Relaxed structures: Im-3m Li(100) on P6/mmm AlB2(0001)

10 cells of Li(100) on 15 of AlB2(0001), with [013] along [7-5-20]; the film is strained by −0.1% and −3.8% in the plane and +3.9% along its normal. The learned potential PET-MAD placed the film on the substrate, for up to three pairs of terminations. DFT then relaxed up to 6 Å on each side of the interface, with the rest of the substrate held and the rest of the film rigid, and the same atoms of each slab alone.

The interface (Al60B120Li70), relaxed in r2SCAN+rVV10:
250
Lattice="-2.9883 10.3518 0 -10.4591 -2.588 0 0 0 38.4" pbc="T T F"
Al -10.455 -2.579 7.45
Al -8.96 0.009 7.45
Al -5.972 0.009 7.45
Al -2.984 0.009 7.45
Al -10.455 2.597 7.45
Al -7.466 2.597 7.45
Al -4.478 2.597 7.45
Al -1.49 2.597 7.45
Al -11.949 5.185 7.45
Al -8.96 5.185 7.45
Al -5.972 5.185 7.45
Al -2.984 5.185 7.45
Al -10.455 7.773 7.45
Al -7.466 7.773 7.45
Al -4.478 7.773 7.45
B -8.958 -1.722 9.232
B -10.454 -0.859 9.232
B -7.466 -0.859 9.232
B -4.478 -0.859 9.232
B -10.452 0.866 9.232
B -7.464 0.866 9.232
B -4.476 0.866 9.232
B -1.488 0.866 9.232
B -8.96 1.729 9.232
B -5.972 1.729 9.232
B -2.983 1.729 9.232
B -11.947 3.454 9.232
B -8.958 3.454 9.232
B -5.97 3.454 9.232
B -2.982 3.454 9.232
B -10.454 4.317 9.232
B -7.466 4.317 9.232
B -4.478 4.317 9.232
B -1.489 4.317 9.232
B -10.452 6.042 9.232
B -7.464 6.042 9.232
B -4.476 6.042 9.232
B -11.948 6.905 9.232
B -8.96 6.905 9.232
B -5.972 6.905 9.232
B -2.983 6.905 9.232
B -8.958 8.63 9.232
B -5.97 8.63 9.232
B -2.982 8.63 9.232
B -4.478 9.493 9.232
Al -8.966 0.004 10.821
Al -5.978 0.004 10.821
Al -2.99 0.004 10.821
Al -0.001 0.004 10.821
Al -10.46 2.592 10.821
Al -7.472 2.592 10.821
Al -4.484 2.592 10.821
Al -1.496 2.592 10.821
Al -11.955 5.18 10.821
Al -8.966 5.18 10.821
Al -5.978 5.18 10.821
Al -2.99 5.18 10.821
Al -10.46 7.768 10.821
Al -7.472 7.768 10.821
Al -4.484 7.768 10.821
B -8.965 -1.725 12.446
B -10.459 -0.863 12.446
B -7.471 -0.863 12.446
B -4.482 -0.863 12.446
B -10.459 0.863 12.446
B -7.471 0.863 12.446
B -4.482 0.863 12.446
B -1.494 0.863 12.446
B -8.965 1.725 12.446
B -5.977 1.725 12.446
B -2.988 1.725 12.446
B -11.953 3.451 12.446
B -8.965 3.451 12.446
B -5.977 3.451 12.446
B -2.988 3.451 12.446
B -10.459 4.313 12.446
B -7.471 4.313 12.446
B -4.482 4.313 12.446
B -1.494 4.313 12.446
B -10.459 6.039 12.446
B -7.471 6.039 12.446
B -4.482 6.039 12.446
B -11.953 6.901 12.446
B -8.965 6.901 12.446
B -5.977 6.901 12.446
B -2.988 6.901 12.446
B -8.965 8.627 12.446
B -5.977 8.627 12.446
B -2.988 8.627 12.446
B -4.482 9.489 12.446
Al -8.965 0 14.078
Al -5.977 0 14.078
Al -2.988 0 14.078
Al 0 0 14.078
Al -10.459 2.588 14.078
Al -7.471 2.588 14.078
Al -4.482 2.588 14.078
Al -1.494 2.588 14.078
Al -11.953 5.176 14.078
Al -8.965 5.176 14.078
Al -5.977 5.176 14.078
Al -2.988 5.176 14.078
Al -10.459 7.764 14.078
Al -7.471 7.764 14.078
Al -4.482 7.764 14.078
B -8.965 -1.73 15.686
B -10.463 -0.864 15.688
B -7.476 -0.865 15.684
B -4.486 -0.864 15.688
B -10.459 0.859 15.688
B -7.47 0.858 15.685
B -4.483 0.859 15.689
B -1.494 0.859 15.691
B -8.969 1.723 15.684
B -5.981 1.724 15.686
B -2.992 1.723 15.691
B -11.953 3.446 15.689
B -8.965 3.446 15.684
B -5.976 3.447 15.688
B -2.989 3.446 15.692
B -10.464 4.312 15.685
B -7.475 4.311 15.685
B -4.486 4.312 15.69
B -1.499 4.311 15.69
B -10.459 6.034 15.685
B -7.471 6.034 15.687
B -4.482 6.035 15.691
B -11.958 6.899 15.687
B -8.969 6.9 15.684
B -5.981 6.899 15.689
B -2.992 6.899 15.69
B -8.965 8.623 15.686
B -5.976 8.622 15.69
B -2.989 8.622 15.69
B -4.487 9.488 15.691
Al -8.974 -0.007 17.381
Al -5.981 -0.006 17.383
Al -2.993 -0.006 17.391
Al -10.47 2.581 17.383
Al -7.476 2.582 17.38
Al -4.486 2.583 17.39
Al -1.504 2.581 17.393
Al -11.964 5.168 17.387
Al -8.971 5.169 17.378
Al -5.98 5.17 17.388
Al -2.996 5.169 17.394
Al -10.466 7.757 17.379
Al -7.474 7.758 17.385
Al -4.489 7.758 17.393
Al -2.999 10.345 17.39
B -8.972 -1.734 18.866
B -10.468 -0.87 18.875
B -7.478 -0.87 18.864
B -4.491 -0.87 18.874
B -10.467 0.855 18.872
B -7.477 0.854 18.866
B -4.489 0.854 18.874
B -1.5 0.856 18.885
B -8.973 1.718 18.864
B -5.985 1.718 18.869
B -2.996 1.719 18.884
B -11.96 3.444 18.878
B -8.971 3.442 18.862
B -5.984 3.442 18.872
B -2.995 3.443 18.886
B -10.468 4.306 18.865
B -7.479 4.306 18.866
B -4.491 4.306 18.882
B -1.503 4.307 18.88
B -10.466 6.03 18.863
B -7.477 6.03 18.87
B -4.489 6.03 18.883
B -11.962 6.894 18.869
B -8.972 6.894 18.864
B -5.985 6.894 18.878
B -2.997 6.895 18.883
B -8.971 8.618 18.869
B -5.983 8.618 18.877
B -2.995 8.619 18.882
B -4.49 9.483 18.884
Li -8.975 -0.012 20.413
Li -10.464 2.585 20.436
Li -7.479 2.58 20.441
Li -8.977 5.162 20.419
Li -10.471 7.748 20.41
Li -10.451 -2.586 20.483
Li -5.979 -0.005 20.455
Li -3.011 -0.015 20.453
Li -4.506 2.571 20.459
Li -1.495 2.59 20.488
Li -11.948 5.176 20.466
Li -5.993 5.161 20.465
Li -3.001 5.175 20.482
Li -7.474 7.755 20.459
Li -4.502 7.756 20.465
Li -7.559 -0.905 22.893
Li -9.033 1.662 22.934
Li -9.066 6.888 22.932
Li -10.436 4.269 23.085
Li -7.656 4.294 23.084
Li -3.073 1.623 23.174
Li -4.563 9.558 23.171
Li -4.624 -1.02 23.344
Li -10.489 -0.746 23.339
Li -6.213 1.648 23.278
Li -4.549 4.083 23.268
Li -1.602 4.517 23.333
Li -6.033 6.666 23.336
Li -11.89 6.922 23.272
Li -3.085 7.097 23.257
Li -7.544 -0.863 25.623
Li -4.705 0.949 25.623
Li -9.487 1.984 25.623
Li -1.867 2.76 25.623
Li -6.648 3.795 25.623
Li -11.429 4.83 25.623
Li -3.809 5.607 25.623
Li -8.59 6.642 25.623
Li -13.372 7.677 25.623
Li -5.751 8.454 25.623
Li -9.937 -0.343 27.372
Li -2.317 0.434 27.372
Li -7.098 1.469 27.372
Li -11.88 2.504 27.372
Li -4.259 3.281 27.372
Li -9.041 4.316 27.372
Li -6.202 6.127 27.372
Li -10.983 7.163 27.372
Li -3.363 7.939 27.372
Li -8.144 8.974 27.372
Li -7.548 -0.855 29.132
Li -4.709 0.956 29.132
Li -9.491 1.992 29.132
Li -1.87 2.768 29.132
Li -6.652 3.803 29.132
Li -11.433 4.838 29.132
Li -3.813 5.615 29.132
Li -8.594 6.65 29.132
Li -13.375 7.685 29.132
Li -5.755 8.461 29.132
Li -9.943 -0.336 31.042
Li -2.323 0.44 31.042
Li -7.104 1.475 31.042
Li -11.885 2.511 31.042
Li -4.265 3.287 31.042
Li -9.047 4.322 31.042
Li -6.208 6.134 31.042
Li -10.989 7.169 31.042
Li -3.369 7.945 31.042
Li -8.15 8.98 31.042

The strained slab of Im-3m Li(100) alone (Li70), relaxed in r2SCAN+rVV10:
70
Lattice="-2.9883 10.3518 0 -10.4591 -2.588 0 0 0 24" pbc="T T F"
Li -9.975 -0.361 6.602
Li -2.371 0.43 6.634
Li -7.144 1.466 6.623
Li -11.915 2.511 6.581
Li -4.306 3.287 6.59
Li -9.063 4.315 6.624
Li -6.236 6.127 6.619
Li -11.005 7.147 6.62
Li -3.402 7.94 6.609
Li -8.18 8.965 6.624
Li -7.579 -0.865 8.522
Li -4.735 0.952 8.522
Li -9.53 1.987 8.514
Li -1.899 2.777 8.513
Li -6.662 3.795 8.527
Li -11.469 4.816 8.516
Li -3.823 5.6 8.513
Li -8.613 6.633 8.525
Li -13.395 7.671 8.511
Li -5.779 8.446 8.528
Li -9.965 -0.357 10.268
Li -2.342 0.431 10.265
Li -7.135 1.461 10.261
Li -11.897 2.506 10.29
Li -4.277 3.275 10.279
Li -9.071 4.308 10.269
Li -6.216 6.122 10.271
Li -11.002 7.145 10.265
Li -3.387 7.935 10.272
Li -8.171 8.97 10.266
Li -7.566 -0.871 11.999
Li -4.727 0.941 11.999
Li -9.508 1.976 11.999
Li -1.888 2.752 11.999
Li -6.669 3.787 11.999
Li -11.451 4.822 11.999
Li -3.83 5.599 11.999
Li -8.612 6.634 11.999
Li -13.393 7.669 11.999
Li -5.773 8.446 11.999
Li -9.959 -0.35 13.749
Li -2.338 0.426 13.749
Li -7.12 1.461 13.749
Li -11.901 2.496 13.749
Li -4.281 3.273 13.749
Li -9.062 4.308 13.749
Li -6.223 6.119 13.749
Li -11.005 7.155 13.749
Li -3.384 7.931 13.749
Li -8.166 8.966 13.749
Li -7.57 -0.863 15.509
Li -4.731 0.948 15.509
Li -9.512 1.984 15.509
Li -1.892 2.76 15.509
Li -6.673 3.795 15.509
Li -11.454 4.83 15.509
Li -3.834 5.607 15.509
Li -8.616 6.642 15.509
Li -13.397 7.677 15.509
Li -5.777 8.453 15.509
Li -9.965 -0.344 17.419
Li -2.344 0.432 17.419
Li -7.126 1.467 17.419
Li -11.907 2.502 17.419
Li -4.287 3.279 17.419
Li -9.068 4.314 17.419
Li -6.229 6.126 17.419
Li -11.011 7.161 17.419
Li -3.39 7.937 17.419
Li -8.172 8.972 17.419
